Relaxed crystal structures

PbMg2O4 (Fd-3m), relaxed in r2SCAN:
{"group": "Fd-3m", "origin": 2, "cell": {"a": 8.737}, "sites": [["Pb", "8a", 0.125, 0.125, 0.125], ["Mg", "16d", 0.5, 0.5, 0.5], ["O", "32e", 0.2621, 0.2621, 0.2621]]}

PbMgO3 (R3c), relaxed in r2SCAN:
{"group": "R3c", "cell": {"a": 5.396, "c": 14.343}, "sites": [["Mg", "6a", 0, 0, 0.288], ["Pb", "6a", 0, 0, 0.0009], ["O", "18b", 0.026, 0.3796, 0.0556]]}

PbMg2O4 (R3m), relaxed in r2SCAN:
{"group": "R3m", "cell": {"a": 6.18, "c": 30.5}, "sites": [["Pb", "3a", 0, 0, 0.002], ["Mg", "3a", 0, 0, 0.6845], ["Pb", "3a", 0, 0, 0.3144], ["Mg", "3a", 0, 0, 0.4988], ["Pb", "3a", 0, 0, 0.1861], ["Pb", "3a", 0, 0, 0.8119], ["Mg", "9b", 0.1663, -0.1663, 0.0836], ["Mg", "9b", 0.1597, -0.1597, 0.5817], ["O", "3a", 0, 0, 0.6193], ["O", "3a", 0, 0, 0.3812], ["O", "3a", 0, 0, 0.1182], ["O", "3a", 0, 0, 0.8805], ["O", "9b", -0.1594, 0.1594, 0.0433], ["O", "9b", 0.1545, -0.1545, -0.0467], ["O", "9b", -0.1511, 0.1511, 0.542], ["O", "9b", 0.1502, -0.1502, 0.4561]]}

Tl2MgO4 (Fd-3m), relaxed in r2SCAN:
{"group": "Fd-3m", "origin": 2, "cell": {"a": 9.225}, "sites": [["Mg", "8a", 0.125, 0.125, 0.125], ["Tl", "16d", 0.5, 0.5, 0.5], ["O", "32e", 0.2526, 0.2526, 0.2526]]}

Tl2Mg3PdO8 (R-3m), relaxed in r2SCAN:
{"group": "R-3m", "cell": {"a": 6.17, "c": 15.445}, "sites": [["Pd", "3a", 0, 0, 0], ["Mg", "9d", 0.5, 0, 0.5], ["Tl", "6c", 0, 0, 0.3629], ["O", "6c", 0, 0, 0.2285], ["O", "18h", 0.1456, -0.1456, 0.0837]]}

Tl6Mg5PdO16 (P2/m), relaxed in r2SCANh:
{"group": "P2/m", "cell": {"a": 6.397, "b": 6.29, "c": 8.85, "beta": 90.38}, "sites": [["Tl", "1a", 0, 0, 0], ["Tl", "1d", 0.5, 0, 0], ["Pd", "1f", 0, 0.5, 0.5], ["Mg", "1h", 0.5, 0.5, 0.5], ["Mg", "4o", 0.2528, 0.2552, 0.2588], ["Tl", "2m", 0.2385, 0, 0.6227], ["Tl", "2n", 0.7368, 0.5, 0.145], ["O", "2m", 0.042, 0, 0.2499], ["O", "2m", 0.4703, 0, 0.2571], ["O", "2n", 0.5354, 0.5, 0.7273], ["O", "2n", 0.9745, 0.5, 0.7256], ["O", "4o", 0.2509, 0.2457, 0.02], ["O", "4o", 0.7625, 0.7096, 0.5079]]}

Pb11Mg18O40 (C2/m), relaxed in r2SCAN:
{"group": "C2/m", "cell": {"a": 44.539, "b": 6.215, "c": 6.176, "beta": 98.52}, "sites": [["Pb", "2a", 0, 0, 0], ["Pb", "4i", 0.5271, 0, 0.2603], ["Pb", "4i", 0.0784, 0, 0.3301], ["Pb", "4i", 0.1259, 0, 0.8687], ["Pb", "4i", 0.6761, 0, 0.921], ["Pb", "4i", 0.7252, 0, 0.4735], ["Mg", "8j", 0.0514, 0.2512, 0.7802], ["Mg", "4i", 0.6018, 0, 0.0911], ["Mg", "4i", 0.6019, 0, 0.5922], ["Mg", "8j", 0.1514, 0.2504, 0.3944], ["Mg", "4i", 0.2006, 0, 0.197], ["Mg", "4i", 0.2005, 0, 0.6975], ["Mg", "4e", 0.25, 0.25, 0], ["O", "8j", 0.0041, 0.249, 0.7664], ["O", "4i", 0.0501, 0, 0.0204], ["O", "4i", 0.0525, 0, 0.5727], ["O", "4i", 0.5542, 0, 0.5625], ["O", "4i", 0.5549, 0, 0.0193], ["O", "8j", 0.1044, 0.2767, 0.3432], ["O", "8j", 0.0993, 0.2759, 0.8396], ["O", "4i", 0.6491, 0, 0.6174], ["O", "4i", 0.6491, 0, 0.1668], ["O", "4i", 0.1534, 0, 0.1714], ["O", "4i", 0.1531, 0, 0.6224], ["O", "8j", 0.2029, 0.2251, 0.9496], ["O", "8j", 0.1984, 0.2251, 0.445], ["O", "4i", 0.2478, 0, 0.2227], ["O", "4i", 0.2478, 0, 0.7725]]}
